Relaxed structures from a DFT study of these cases:
- an O vacancy with 2 N in place of 2 O beside it near the interface of amorphous HfO2 on amorphous In2O3
- an O vacancy near the interface of amorphous HfO2 on amorphous In2O3

They can include metastable forms and reference structures, such as a clean host or a free molecule. Learned potentials proposed many of the starting structures, and made any amorphous part.

A periodic cell (Hf40In52N2O155, charge -2), relaxed in r2SCAN:
249
Lattice="11 0 0 0 11 0 0 0 26.2338" pbc="T T T"
Hf 5.411 5.638 0.156
Hf 7.697 8.204 0.238
O 5.844 9.571 0.234
O 9.53 7.244 0.304
O 10.896 4.597 0.394
O 3.721 6.622 0.423
O 1.013 0.899 0.532
In 9.802 0.264 0.649
O 7.714 0.881 0.714
In 1.687 5.742 0.746
O 2.645 3.752 0.913
O 2.779 9.799 1.088
In 0.705 2.923 1.341
In 5.692 0.439 1.364
In 4.282 8.393 1.43
O 3.748 1.389 1.542
O 6.326 7.338 1.575
O 8.647 9.401 1.668
O 9.841 2.038 1.902
O 5.473 4.735 1.942
In 10.698 8.415 1.908
In 7.901 2.994 2.014
O 1.513 7.399 2.105
In 2.103 0.237 2.449
O 6.094 2.118 2.598
In 4.19 3.169 2.638
O 0.979 4.86 2.826
O 8.184 4.91 2.851
O 0.161 10.275 3.026
O 1.3 2.034 3.238
O 5.537 10.259 3.181
In 7.41 9.323 3.312
In 6.365 6.037 3.362
O 4.244 7.543 3.399
In 10.073 5.391 3.536
O 10.048 7.508 3.727
In 2.342 6.543 3.79
In 10.215 1.549 3.945
O 8.199 2.216 4.118
O 3.496 4.586 4.108
O 7.109 7.661 4.405
O 2.631 10.643 4.473
In 6.303 1.067 4.573
O 4.32 2.067 4.611
In 1.602 3.658 4.58
O 10.448 3.556 4.796
In 4.197 9.121 4.841
O 7.879 10.59 4.882
In 0.734 9.661 5.009
O 6.364 5.068 5.345
O 2.21 8.145 5.265
O 1.329 5.649 5.511
In 8.887 7.611 5.549
In 8.193 3.701 5.615
O 9.178 5.581 5.629
O 10.652 0.537 5.689
In 4.755 3.757 5.808
In 3.177 0.92 6.123
O 5.055 10.72 6.136
O 6.633 2.445 6.283
O 1.798 2.602 6.381
O 10.307 8.934 6.457
O 4.578 7.943 6.632
In 8.929 10.596 6.669
In 10.795 4.923 6.801
In 2.639 6.78 6.929
In 5.977 6.362 7.136
O 7.546 7.93 7.127
O 4.13 5.227 7.204
In 0.298 1.644 7.524
O 4.167 2.354 7.475
O 9.68 3.199 7.504
O 1.847 10.938 7.598
In 5.665 9.387 7.862
In 5.98 1.428 7.973
O 1.496 5.013 8.084
O 7.37 10.792 8.109
O 10.085 0.157 8.404
O 1.547 7.721 8.412
In 2.932 3.642 8.549
O 9.823 6.025 8.452
In 0.397 9.423 8.515
O 7.214 5.16 8.567
In 8.176 7.26 9.043
O 4.675 10.945 9.044
O 5.944 7.704 9.1
O 1.476 2.167 9.359
In 9.02 3.993 9.386
In 0.629 6.184 9.536
In 2.67 0.369 9.61
O 9.604 8.834 9.627
O 6.457 2.31 9.777
In 8.611 10.862 10.024
O 4.05 4.343 10.093
In 6.074 4.381 10.162
O 1.392 9.937 10.405
O 10.727 4.503 10.496
O 9.385 1.869 10.61
O 6.657 10.024 10.907
In 5.506 0.815 10.983
In 0.399 2.607 11.187
O 7.944 7.329 11.161
O 3.608 7.382 11.249
In 5.696 7.994 11.169
O 7.939 4.277 11.267
O 3.523 1.149 11.399
O 0.606 7.049 11.391
O 5.797 5.861 11.693
In 9.78 8.228 11.696
In 2.052 8.581 11.848
O 1.974 4.161 11.929
In 3.738 5.362 11.962
O 9.053 10.214 12.094
In 8.351 2.558 12.415
O 6.769 1.198 12.564
In 0.251 5.293 12.656
In 7.685 5.858 12.704
O 0.92 1.361 12.9
O 10.289 3.503 12.984
In 2.97 2.355 13.081
O 4.605 3.633 13.132
O 5.886 8.631 13.216
O 0.254 8.925 13.218
In 7.192 10.254 13.208
O 9.572 6.698 13.268
O 3.137 9.004 13.573
In 10.406 10.79 13.576
O 9.248 1.453 14.069
O 4.056 6.034 14.129
O 7.307 3.511 14.159
O 0.897 6.279 14.434
O 1.677 3.679 14.452
O 3.658 1.006 14.607
O 6.777 6.033 14.562
Hf 0.144 2.498 14.709
Hf 4.576 8.06 14.742
Hf 5.482 4.306 14.785
Hf 10.506 7.728 14.913
O 8.99 9.257 14.864
In 2.288 10.363 14.85
O 6.955 0.266 15.201
O 0.542 0.39 15.323
Hf 2.475 5.417 15.414
Hf 7.96 2.191 15.602
O 9.707 3.576 15.658
O 1.109 8.655 15.761
O 6.219 8.392 15.886
O 3.708 3.897 15.977
O 3.942 9.723 16.023
O 9.288 6.47 16.134
Hf 4.941 0.585 16.172
O 5.943 2.572 16.215
O 3.349 7.141 16.249
Hf 7.224 6.824 16.429
Hf 8.17 10.099 16.613
O 9.171 0.89 16.657
O 0.856 2.37 16.732
O 5.768 5.373 16.704
O 1.667 5.109 17.24
Hf 9.438 4.716 17.251
O 10.218 9.734 17.288
Hf 2.118 8.186 17.415
Hf 0.084 0.607 17.519
O 8.06 3.229 17.47
O 6.23 10.639 17.518
O 3.614 1.125 17.584
Hf 2.576 3.134 17.595
O 7.974 8.33 17.775
Hf 6.28 3.986 17.985
O 0.386 7.33 18.059
O 7.733 5.619 18.218
O 1.833 10.012 18.229
O 4.493 3.293 18.528
O 10.561 4.46 18.806
O 8.357 10.364 18.921
O 1.473 1.548 19.013
Hf 9.966 8.623 18.95
O 10.066 1.534 19.056
O 2.844 7.058 19.183
Hf 6.48 9.57 19.172
Hf 1.183 5.778 19.34
Hf 2.946 0.243 19.398
O 5.747 7.712 19.441
N 2.172 3.924 19.517
O 4.845 10.573 19.91
O 6.131 4.521 20.032
O 9.079 7.144 19.95
Hf 0.257 2.934 20.086
Hf 7.193 6.395 20.182
Hf 8.9 0.617 20.433
Hf 4.046 3.605 20.441
O 10.487 9.958 20.352
O 7.164 1.787 20.573
O 0.496 7.503 20.643
O 3.655 1.656 20.852
Hf 3.949 6.997 20.909
O 7.088 10.217 21.099
O 0.271 4.951 21.157
O 2.006 10.663 21.211
O 9.555 2.53 21.315
O 8.415 5.16 21.365
Hf 5.619 0.732 21.549
N 3.382 5.166 21.694
O 5.728 6.613 21.669
Hf 7.457 3.478 21.829
Hf 0.874 9.099 21.807
O 1.072 2.464 21.945
Hf 9.909 6.568 21.859
O 7.904 7.681 22.011
O 5.4 2.854 22.136
O 2.847 8.025 22.154
O 9.275 0.177 22.384
O 10.054 8.585 22.714
O 4.258 10.91 22.747
Hf 2.499 1.082 22.777
Hf 1.362 4.497 22.93
Hf 8.054 9.587 22.905
O 0.6 6.47 23.22
Hf 10.242 1.82 23.251
O 6.553 4.743 23.271
O 6.768 0.336 23.484
O 8.256 2.765 23.494
Hf 4.497 4.483 23.474
Hf 6.76 6.76 23.464
O 3.014 2.926 23.596
O 0.819 0.57 23.749
O 6.222 8.8 23.722
O 10.798 3.709 23.941
O 9.106 6.324 23.893
O 1.218 9.009 23.895
O 4.759 6.444 24.164
Hf 2.687 7.316 24.177
O 2.588 5.251 24.359
Hf 5.078 10.311 24.545
Hf 10.482 7.91 24.733
O 3.13 0.565 24.825
O 8.583 9.051 24.826
O 9.404 1.148 25.014
O 3.542 9 24.964
Hf 7.457 1.784 25.097
In 9.371 4.735 25.258
O 4.945 3.942 25.423
O 5.491 1.185 25.543
O 7.027 6.506 25.514
Hf 1.782 10.224 25.537
O 1.23 7.267 25.625
In 3.569 2.362 25.805
O 7.864 3.559 26.129
O 10.903 9.543 26.213

A periodic cell (Hf40In52N2O155), relaxed in r2SCAN:
249
Lattice="11 0 0 0 11 0 0 0 26.2338" pbc="T T T"
O 10.933 9.527 0.026
Hf 5.367 5.545 0.131
O 9.538 7.252 0.343
Hf 7.737 8.237 0.273
O 5.844 9.564 0.269
O 10.909 4.594 0.455
O 3.756 6.608 0.514
In 9.805 0.241 0.625
O 1.068 0.878 0.55
O 7.714 0.914 0.742
In 1.69 5.76 0.801
O 2.689 3.763 0.939
O 2.818 9.771 1.122
In 0.758 2.903 1.347
In 5.707 0.438 1.387
In 4.345 8.389 1.465
O 3.771 1.383 1.565
O 8.697 9.469 1.708
O 6.523 7.542 1.837
O 9.908 1.998 1.863
In 7.952 2.904 2.003
O 5.496 4.784 1.969
In 10.694 8.442 1.962
O 1.482 7.405 2.182
In 2.151 0.217 2.463
O 6.096 2.143 2.612
In 4.198 3.174 2.658
O 1.037 4.872 2.861
O 8.218 4.76 3.005
O 0.213 10.28 3.121
O 1.375 2.025 3.25
O 5.592 10.258 3.222
In 7.399 9.145 3.316
In 6.468 5.996 3.392
O 4.23 7.559 3.43
In 10.128 5.375 3.559
O 9.936 7.479 3.713
In 2.355 6.532 3.847
In 10.294 1.43 3.881
O 8.257 2.008 4.05
O 3.499 4.564 4.157
In 6.351 0.983 4.527
O 2.699 10.604 4.49
O 4.349 2.038 4.612
In 1.574 3.654 4.63
O 7.087 7.581 4.581
O 10.43 3.467 4.674
In 4.245 9.095 4.884
O 7.885 10.425 4.913
In 0.828 9.673 5.102
O 6.413 5.008 5.346
In 8.294 3.613 5.448
O 2.249 8.11 5.352
O 1.282 5.625 5.555
In 8.941 7.551 5.625
O 10.689 0.51 5.691
O 9.232 5.516 5.653
In 4.799 3.735 5.791
In 3.216 0.913 6.109
O 6.706 2.405 6.182
O 5.115 10.723 6.161
O 1.823 2.571 6.402
O 10.367 8.902 6.466
In 8.978 10.557 6.646
O 4.641 7.936 6.653
In 10.764 4.959 6.981
In 2.658 6.739 7.012
In 6.061 6.355 7.059
O 4.214 5.219 7.219
O 7.61 7.909 7.202
O 4.224 2.351 7.437
O 9.656 3.111 7.376
In 0.33 1.58 7.511
O 1.884 10.872 7.534
In 6.015 1.35 7.811
In 5.751 9.326 7.889
O 1.588 4.997 8.092
O 7.414 10.758 8.078
O 10.089 6.428 8.332
O 10.13 0.085 8.387
In 2.966 3.581 8.534
O 7.306 5.146 8.522
O 1.69 7.669 8.575
In 0.358 9.24 8.562
O 4.713 10.95 8.967
In 8.268 7.141 9.084
O 5.97 7.636 9.115
O 1.526 2.105 9.327
In 8.733 3.474 9.289
O 6.649 2.38 9.533
In 2.669 0.277 9.554
In 0.731 6.004 9.69
O 9.553 8.856 9.705
O 10.506 4.267 9.972
In 8.627 10.78 10.013
In 6.063 4.483 10.093
O 4.084 4.121 10.155
O 1.371 9.916 10.397
O 9.324 1.752 10.596
In 5.574 0.886 10.79
O 6.659 10.056 10.839
In 0.378 2.745 11.076
O 7.868 4.242 11.218
O 7.923 7.271 11.184
O 3.585 7.38 11.218
In 5.683 7.96 11.154
O 3.596 1.068 11.3
O 1.712 4.678 11.45
O 0.457 7.113 11.403
O 5.753 5.841 11.696
In 9.697 8.24 11.784
In 2.01 8.553 11.845
In 3.682 5.353 11.925
O 8.964 10.213 12.174
In 8.325 2.572 12.368
O 6.669 1.295 12.478
In 7.673 5.788 12.72
O 0.988 1.561 12.772
O 10.24 3.615 12.827
In 0.246 5.416 12.81
In 3.046 2.144 13.021
O 4.451 3.627 13.104
In 7.046 10.349 13.131
O 5.856 8.668 13.153
O 0.238 8.961 13.287
O 9.527 6.721 13.36
O 3.099 8.936 13.577
In 10.261 10.748 13.71
O 9.259 1.546 14.002
O 7.261 3.597 14.073
O 4.039 6.022 14.094
O 1.611 3.896 14.186
O 6.699 6.096 14.539
O 0.92 6.409 14.514
O 3.594 0.95 14.61
Hf 0.164 2.597 14.565
Hf 5.413 4.338 14.743
Hf 4.623 8.074 14.719
In 2.25 10.272 14.895
Hf 10.518 7.79 15.01
O 9.052 9.309 14.956
O 6.92 0.294 15.133
O 0.54 0.48 15.224
Hf 2.484 5.441 15.405
Hf 7.917 2.265 15.527
O 9.691 3.626 15.575
O 6.326 8.459 15.838
O 3.633 3.855 15.909
O 1.129 8.704 15.892
O 4.053 9.733 15.905
O 5.915 2.606 16.136
O 9.273 6.476 16.136
Hf 4.915 0.589 16.163
O 3.427 7.135 16.231
Hf 7.226 6.833 16.416
O 9.061 0.928 16.585
O 0.855 2.487 16.591
Hf 8.078 10.109 16.617
O 5.743 5.373 16.668
Hf 9.438 4.721 17.23
O 1.691 5.169 17.245
Hf 10.913 0.785 17.416
O 8.035 3.261 17.39
O 10.319 9.87 17.378
Hf 2.155 7.992 17.499
O 6.195 10.649 17.507
O 3.556 1.117 17.561
Hf 2.559 3.114 17.571
O 8.03 8.339 17.744
Hf 6.265 4.013 17.971
O 0.331 7.288 18.112
O 7.721 5.631 18.21
O 4.473 3.308 18.488
O 2.331 9.624 18.524
O 10.543 4.415 18.795
O 1.368 1.425 18.911
Hf 9.944 8.638 18.947
O 8.316 10.389 18.899
O 9.952 1.6 19.026
O 2.864 6.849 19.211
Hf 6.444 9.604 19.208
Hf 2.943 0.234 19.429
Hf 1.135 5.721 19.393
N 2.125 3.835 19.51
O 5.752 7.736 19.47
O 4.884 10.664 19.931
O 6.103 4.534 20.012
O 9.052 7.176 19.984
Hf 0.232 2.886 20.094
Hf 7.181 6.396 20.206
Hf 4.019 3.592 20.419
O 10.457 9.944 20.376
Hf 8.876 0.604 20.451
O 7.162 1.793 20.602
O 0.494 7.463 20.69
O 3.642 1.666 20.892
Hf 3.939 6.96 20.933
O 7.103 10.216 21.117
O 0.244 4.906 21.179
O 1.978 10.683 21.246
O 9.555 2.497 21.34
O 8.405 5.152 21.372
Hf 5.62 0.754 21.588
N 3.358 5.124 21.7
O 5.718 6.587 21.705
Hf 0.861 9.093 21.812
Hf 7.459 3.476 21.859
Hf 9.887 6.564 21.89
O 1.057 2.433 21.963
O 5.398 2.871 22.145
O 7.891 7.656 22.063
O 2.833 7.999 22.161
O 9.271 0.16 22.405
O 10.05 8.563 22.74
Hf 2.49 1.061 22.803
O 4.259 10.89 22.761
Hf 8.058 9.572 22.933
Hf 1.349 4.466 22.956
Hf 10.246 1.788 23.267
O 6.557 4.731 23.325
O 0.56 6.426 23.267
O 6.766 0.336 23.506
O 8.264 2.768 23.516
Hf 4.484 4.458 23.457
Hf 6.75 6.745 23.519
O 3.002 2.905 23.629
O 0.818 0.551 23.794
O 6.238 8.79 23.766
O 1.215 8.985 23.909
O 10.809 3.668 23.989
O 9.066 6.313 23.956
O 4.743 6.41 24.192
Hf 2.682 7.3 24.179
O 2.585 5.236 24.371
Hf 5.075 10.3 24.561
O 3.143 0.527 24.845
Hf 10.49 7.892 24.762
O 8.623 9.083 24.863
O 9.382 1.132 25.025
O 3.551 8.967 24.981
Hf 7.444 1.786 25.103
In 9.405 4.698 25.281
O 4.941 3.876 25.41
O 5.493 1.163 25.566
O 6.938 6.568 25.627
Hf 1.805 10.183 25.563
O 1.252 7.264 25.658
In 3.552 2.323 25.82
O 7.865 3.569 26.153

A periodic cell (Hf40In52N2O155, charge +2), relaxed in r2SCAN:
249
Lattice="11 0 0 0 11 0 0 0 26.2338" pbc="T T T"
O 9.557 7.123 0.214
O 5.885 9.467 0.238
Hf 7.754 8.165 0.276
O 0.076 4.585 0.353
Hf 5.649 5.459 0.406
O 3.972 6.475 0.454
In 9.865 0.292 0.58
O 1.081 0.821 0.557
In 1.862 5.736 0.576
O 7.763 0.891 0.695
O 2.786 3.716 0.97
O 2.835 9.675 1.127
In 5.769 0.347 1.381
In 0.817 2.944 1.421
In 4.374 8.293 1.432
O 3.809 1.281 1.572
O 6.548 7.175 1.656
O 8.711 9.334 1.682
O 9.949 2.01 1.869
In 10.78 8.357 1.932
In 7.971 2.878 2.055
O 1.566 7.265 2.078
O 5.591 4.603 2.168
In 2.173 0.158 2.468
O 6.139 2.014 2.619
In 4.21 3.047 2.722
O 1.05 4.759 2.88
O 8.294 4.756 2.978
O 0.256 10.191 3.083
O 5.676 10.143 3.188
O 1.422 1.965 3.27
O 4.299 7.476 3.388
In 7.542 9.174 3.367
In 6.547 5.929 3.496
In 10.186 5.331 3.616
O 10.047 7.453 3.728
In 2.394 6.431 3.796
In 10.327 1.41 3.895
O 8.289 1.997 4.071
O 3.527 4.496 4.191
O 7.194 7.574 4.53
O 2.74 10.545 4.484
In 6.383 0.938 4.554
O 4.399 1.98 4.642
O 10.465 3.403 4.736
In 1.602 3.601 4.671
In 4.28 9.018 4.852
O 7.951 10.444 4.937
In 0.86 9.599 5.072
O 2.286 8.032 5.282
O 6.463 4.978 5.43
In 8.356 3.544 5.539
O 1.296 5.582 5.56
O 10.752 0.461 5.681
O 9.27 5.469 5.664
In 9.005 7.499 5.668
In 4.837 3.692 5.823
In 3.261 0.845 6.124
O 5.161 10.651 6.129
O 6.738 2.356 6.21
O 1.883 2.525 6.427
O 10.412 8.874 6.47
O 4.663 7.871 6.628
In 9.043 10.537 6.667
In 10.796 4.923 7.021
In 2.67 6.696 6.992
In 6.06 6.301 7.156
O 7.623 7.863 7.196
O 4.221 5.158 7.259
O 9.672 3.077 7.407
In 0.383 1.556 7.521
O 4.263 2.3 7.459
O 1.93 10.834 7.544
In 5.792 9.284 7.847
In 6.058 1.325 7.855
O 1.611 4.969 8.123
O 7.464 10.732 8.089
O 10.113 6.433 8.312
O 10.189 0.071 8.392
In 3.012 3.562 8.543
O 7.319 5.104 8.6
O 1.73 7.639 8.571
In 0.4 9.207 8.564
O 4.771 10.895 8.959
In 8.296 7.127 9.098
O 5.974 7.595 9.1
O 1.573 2.089 9.348
In 8.732 3.468 9.324
In 2.717 0.245 9.539
O 6.67 2.345 9.592
In 0.749 6.011 9.71
O 9.582 8.827 9.679
O 10.498 4.298 9.962
In 8.698 10.784 9.985
O 4.077 4.067 10.226
In 6.059 4.442 10.173
O 1.401 9.906 10.392
O 9.35 1.784 10.608
In 5.654 0.774 10.807
O 6.692 9.953 10.873
In 0.41 2.813 11.063
In 5.677 7.963 11.14
O 7.923 7.275 11.196
O 3.58 7.386 11.218
O 3.676 0.937 11.302
O 7.847 4.254 11.318
O 0.441 7.109 11.437
O 1.681 4.728 11.495
O 5.727 5.857 11.732
In 9.701 8.256 11.786
In 2.003 8.544 11.844
In 3.653 5.374 11.948
O 9.045 10.266 12.048
In 8.313 2.562 12.394
O 6.713 1.203 12.522
O 1.117 1.656 12.744
O 10.251 3.637 12.843
In 7.622 5.852 12.771
In 3.184 2.091 12.93
In 0.222 5.488 12.91
In 7.17 10.241 13.147
O 4.434 3.664 13.153
O 5.861 8.623 13.197
O 0.266 9.017 13.266
O 9.46 6.779 13.418
O 3.152 8.898 13.593
In 10.263 10.774 13.655
O 9.25 1.528 13.984
O 3.963 6.081 14.149
O 7.223 3.515 14.22
O 1.541 4.076 14.24
Hf 0.22 2.636 14.49
O 3.681 0.916 14.581
O 6.549 6.085 14.601
O 8.836 9.41 14.636
O 0.786 6.55 14.671
Hf 4.641 8.007 14.71
In 2.213 10.364 14.661
Hf 5.378 4.31 14.817
O 0.562 0.592 15.137
Hf 10.322 7.9 15.129
O 6.869 0.268 15.191
Hf 7.935 2.114 15.548
Hf 2.368 5.559 15.473
O 9.703 3.428 15.6
O 0.952 9.015 15.796
O 6.428 8.437 15.867
O 3.608 3.957 15.973
O 9.151 6.263 16.127
O 3.82 9.704 16.066
Hf 4.888 0.58 16.22
O 5.875 2.517 16.238
O 3.315 7.202 16.341
Hf 7.178 6.708 16.528
Hf 7.943 9.987 16.544
O 9.193 0.616 16.586
O 0.985 2.519 16.585
O 5.769 5.243 16.778
O 9.476 8.663 16.977
Hf 9.451 4.552 17.195
O 1.515 5.088 17.233
Hf 2.289 8.654 17.239
Hf 0.12 0.921 17.37
O 8.081 3.033 17.423
O 3.523 1.079 17.582
Hf 2.634 3.252 17.626
O 6.145 10.553 17.57
Hf 6.321 3.829 18.02
O 0.72 7.557 18.034
O 1.242 10.42 18.111
O 7.824 5.382 18.228
O 6.953 7.777 18.359
O 4.53 3.181 18.585
O 10.562 4.391 18.807
O 8.356 10.082 18.813
Hf 10.172 8.679 18.929
O 10.095 1.551 19.026
O 1.582 1.919 19.054
O 3.163 8.953 19.118
Hf 0.958 5.891 19.218
Hf 6.356 9.519 19.292
Hf 2.884 0.26 19.424
N 2.402 4.323 19.522
N 2.991 5.692 19.595
O 9.245 7.178 19.792
O 4.856 10.76 19.949
O 6.118 4.617 20.046
Hf 7.278 6.455 20.002
Hf 0.212 3.002 20.184
Hf 8.893 0.571 20.36
Hf 3.587 7.465 20.379
O 5.547 7.665 20.408
O 10.429 10.041 20.381
O 7.173 1.858 20.491
Hf 4.187 3.72 20.509
O 0.559 7.623 20.555
O 3.65 1.756 20.855
O 8.516 5.157 21.142
O 7.134 10.288 21.055
O 0.287 5.007 21.169
O 1.932 10.796 21.218
O 9.56 2.508 21.3
Hf 5.61 0.835 21.547
Hf 7.491 3.544 21.734
Hf 9.893 6.558 21.846
Hf 0.824 9.215 21.812
O 7.783 7.57 21.881
O 1.117 2.585 21.989
O 3.26 4.767 21.997
O 2.723 8.069 22.043
O 5.439 2.885 22.176
O 9.226 0.225 22.348
O 9.986 8.573 22.654
O 4.263 10.983 22.749
Hf 2.498 1.146 22.833
O 6.405 5.034 22.81
Hf 8.038 9.63 22.874
Hf 1.35 4.52 23.011
O 0.584 6.5 23.234
Hf 10.221 1.858 23.256
O 6.795 0.358 23.517
O 8.148 2.899 23.484
Hf 6.695 6.877 23.506
Hf 4.495 4.501 23.578
O 6.175 8.869 23.569
O 0.776 0.637 23.701
O 4.662 6.576 23.722
O 3.025 2.891 23.828
O 9.087 6.299 23.833
O 1.181 9.076 23.852
O 10.748 3.734 23.957
Hf 2.692 7.382 24.018
O 2.59 5.323 24.461
Hf 5.061 10.335 24.523
Hf 10.493 7.899 24.693
O 8.534 8.969 24.776
O 3.119 0.466 24.861
O 3.577 8.951 24.923
O 9.364 1.203 24.978
Hf 7.433 1.849 25.092
O 5.104 3.94 25.438
In 9.437 4.818 25.357
O 6.947 6.53 25.464
O 5.502 1.157 25.576
O 1.324 7.404 25.604
Hf 1.823 10.103 25.62
In 3.607 2.286 25.857
O 7.865 3.651 26.199
O 10.87 9.504 26.224

A periodic cell (Hf40In52N2O155, charge +2), relaxed in r2SCAN:
249
Lattice="11 0 0 0 11 0 0 0 26.2338" pbc="T T T"
O 6.041 9.607 0.089
Hf 5.423 5.674 0.201
O 3.668 6.596 0.344
O 9.58 7.23 0.334
Hf 7.664 8.227 0.318
O 1.014 0.871 0.511
O 10.883 4.605 0.518
In 9.791 0.245 0.626
O 7.73 0.899 0.72
In 1.679 5.746 0.84
O 2.653 3.756 0.861
O 2.834 9.865 1.054
In 5.709 0.393 1.339
In 0.746 2.869 1.282
O 3.775 1.394 1.529
O 6.207 7.358 1.558
In 3.974 8.245 1.58
O 8.672 9.377 1.71
O 9.893 1.993 1.864
In 10.766 8.411 1.914
In 7.933 2.92 2.005
O 5.398 4.761 1.979
O 1.723 7.527 2.149
In 2.148 0.244 2.456
O 6.093 2.105 2.577
In 4.186 3.141 2.675
O 8.173 4.852 2.86
O 1.062 4.998 2.879
O 0.211 10.273 3.051
O 1.379 2.064 3.196
O 5.586 10.257 3.185
In 6.371 6.004 3.382
In 7.43 9.296 3.359
In 10.073 5.354 3.507
O 4.266 7.477 3.528
O 10.18 7.467 3.74
In 10.277 1.47 3.883
In 2.302 6.526 3.921
O 8.237 2.093 4.063
O 3.491 4.537 4.175
O 7.259 7.578 4.371
In 6.326 1.036 4.526
O 2.68 10.598 4.463
O 4.353 2.028 4.618
O 10.438 3.489 4.618
In 1.567 3.66 4.625
In 4.211 9.086 4.924
O 7.878 10.532 4.935
In 0.794 9.65 5.046
O 6.398 5.042 5.349
O 2.234 8.12 5.381
In 8.297 3.614 5.536
O 9.254 5.497 5.633
O 1.323 5.603 5.625
In 8.991 7.527 5.596
O 10.696 0.509 5.662
In 4.787 3.739 5.809
In 3.208 0.899 6.11
O 5.101 10.698 6.144
O 6.681 2.425 6.215
O 1.814 2.551 6.373
O 10.357 8.913 6.448
O 4.643 7.904 6.661
In 8.997 10.568 6.658
In 10.781 4.959 7.012
In 6.055 6.319 7.129
In 2.671 6.726 7.061
O 7.604 7.867 7.136
O 4.219 5.189 7.278
O 4.209 2.332 7.447
O 9.655 3.113 7.37
In 0.357 1.579 7.52
O 1.896 10.868 7.547
In 6.01 1.354 7.846
In 5.769 9.312 7.872
O 1.599 4.984 8.147
O 7.427 10.756 8.08
O 10.1 6.44 8.32
O 10.157 0.092 8.382
In 2.997 3.584 8.577
O 7.31 5.109 8.578
O 1.7 7.663 8.609
In 0.381 9.238 8.564
O 4.749 10.921 8.969
In 8.279 7.148 9.071
O 5.997 7.613 9.097
O 1.557 2.1 9.347
In 8.724 3.466 9.318
In 2.699 0.26 9.553
O 6.655 2.353 9.582
In 0.721 6.011 9.726
O 9.567 8.835 9.668
O 10.489 4.284 9.961
In 8.675 10.784 9.991
O 4.084 4.068 10.24
In 6.064 4.453 10.167
O 1.394 9.91 10.408
O 9.335 1.779 10.604
In 5.649 0.788 10.823
O 6.688 9.96 10.866
In 0.406 2.803 11.075
In 5.681 7.957 11.145
O 7.923 7.265 11.181
O 3.585 7.369 11.213
O 3.669 0.945 11.315
O 7.847 4.247 11.319
O 0.445 7.106 11.45
O 1.677 4.716 11.501
O 5.726 5.849 11.736
In 9.7 8.236 11.784
In 2.019 8.534 11.853
In 3.654 5.35 11.972
O 9.056 10.24 12.047
In 8.322 2.562 12.407
O 6.732 1.188 12.528
O 1.101 1.607 12.742
O 10.268 3.607 12.848
In 7.619 5.852 12.772
In 0.22 5.465 12.916
In 3.173 2.048 12.983
O 4.447 3.613 13.166
O 5.884 8.602 13.201
In 7.188 10.226 13.163
O 0.301 8.99 13.293
O 9.466 6.76 13.409
O 3.184 8.834 13.617
In 10.3 10.756 13.631
O 9.267 1.495 13.982
O 7.242 3.499 14.237
O 1.583 4.003 14.239
O 3.955 6.021 14.151
Hf 0.246 2.583 14.501
O 3.689 0.846 14.611
O 6.521 6.08 14.593
O 8.873 9.388 14.64
O 0.793 6.488 14.675
Hf 4.68 7.935 14.718
In 2.238 10.269 14.728
Hf 5.385 4.272 14.829
O 0.585 0.525 15.148
Hf 10.365 7.887 15.139
O 6.892 0.233 15.2
Hf 2.364 5.499 15.5
Hf 7.966 2.079 15.553
O 9.74 3.403 15.581
O 6.466 8.403 15.868
O 1.015 8.92 15.855
O 3.621 3.917 16.008
O 9.184 6.246 16.111
O 3.854 9.64 16.127
Hf 4.914 0.529 16.246
O 5.911 2.47 16.255
O 3.352 7.119 16.358
Hf 7.214 6.671 16.529
O 9.221 0.581 16.591
O 1.014 2.441 16.598
Hf 7.971 9.949 16.552
O 5.817 5.197 16.773
O 9.522 8.647 16.981
Hf 9.519 4.532 17.175
O 1.44 4.986 17.226
Hf 2.37 8.554 17.335
Hf 0.162 0.841 17.372
O 8.148 3.003 17.411
O 3.561 1.059 17.613
O 6.171 10.503 17.584
Hf 2.653 3.182 17.663
Hf 6.391 3.792 18.013
O 0.734 7.502 18.069
O 1.323 10.352 18.125
O 7.881 5.352 18.207
O 6.993 7.728 18.352
O 4.577 3.185 18.578
O 10.541 4.333 18.844
O 8.38 10.026 18.822
Hf 10.2 8.64 18.936
O 10.118 1.481 19.021
O 1.593 1.832 19.066
Hf 0.949 5.835 19.228
O 3.185 8.758 19.238
Hf 6.354 9.444 19.301
Hf 2.904 0.179 19.444
N 2.953 5.622 19.445
N 2.393 4.223 19.598
O 9.29 7.133 19.789
O 4.871 10.713 19.945
O 6.218 4.559 20.025
Hf 7.325 6.407 20.008
Hf 0.22 2.936 20.168
Hf 8.913 0.509 20.343
O 5.606 7.589 20.415
O 10.479 9.982 20.393
O 7.207 1.806 20.474
Hf 4.249 3.717 20.476
Hf 3.658 7.212 20.579
O 0.592 7.543 20.624
O 3.67 1.734 20.847
O 7.147 10.234 21.043
O 8.576 5.122 21.147
O 0.318 4.948 21.195
O 1.968 10.73 21.245
O 9.563 2.466 21.293
Hf 5.637 0.806 21.527
Hf 7.552 3.506 21.717
O 3.886 5.31 21.75
Hf 9.921 6.545 21.856
O 7.851 7.535 21.9
Hf 0.885 9.128 21.858
O 1.05 2.504 22.006
O 5.495 2.889 22.141
O 2.766 7.953 22.201
O 9.257 0.176 22.333
O 10.024 8.558 22.686
O 4.288 10.983 22.739
Hf 2.544 1.144 22.772
Hf 8.045 9.583 22.85
O 6.539 5.042 22.855
Hf 1.274 4.459 23.027
Hf 10.226 1.778 23.253
O 0.503 6.419 23.28
O 6.823 0.309 23.477
O 8.214 2.836 23.469
O 3.061 3.006 23.524
Hf 4.582 4.535 23.501
O 6.17 8.8 23.526
Hf 6.883 6.836 23.626
O 0.83 0.557 23.733
O 9.067 6.263 23.871
O 1.188 8.981 23.932
O 10.793 3.668 24.056
O 2.685 5.309 24.2
O 4.899 6.475 24.241
Hf 2.717 7.355 24.225
Hf 5.122 10.299 24.514
Hf 10.476 7.862 24.745
O 8.462 8.832 24.744
O 3.129 0.635 24.805
O 9.372 1.073 24.96
O 3.549 9.055 24.953
Hf 7.461 1.789 25.073
O 5.083 3.955 25.413
In 9.366 4.797 25.377
O 5.511 1.189 25.522
Hf 1.776 10.291 25.497
O 7.142 6.422 25.612
O 1.226 7.204 25.645
In 3.665 2.386 25.807
O 7.914 3.526 26.144
O 10.89 9.534 26.197
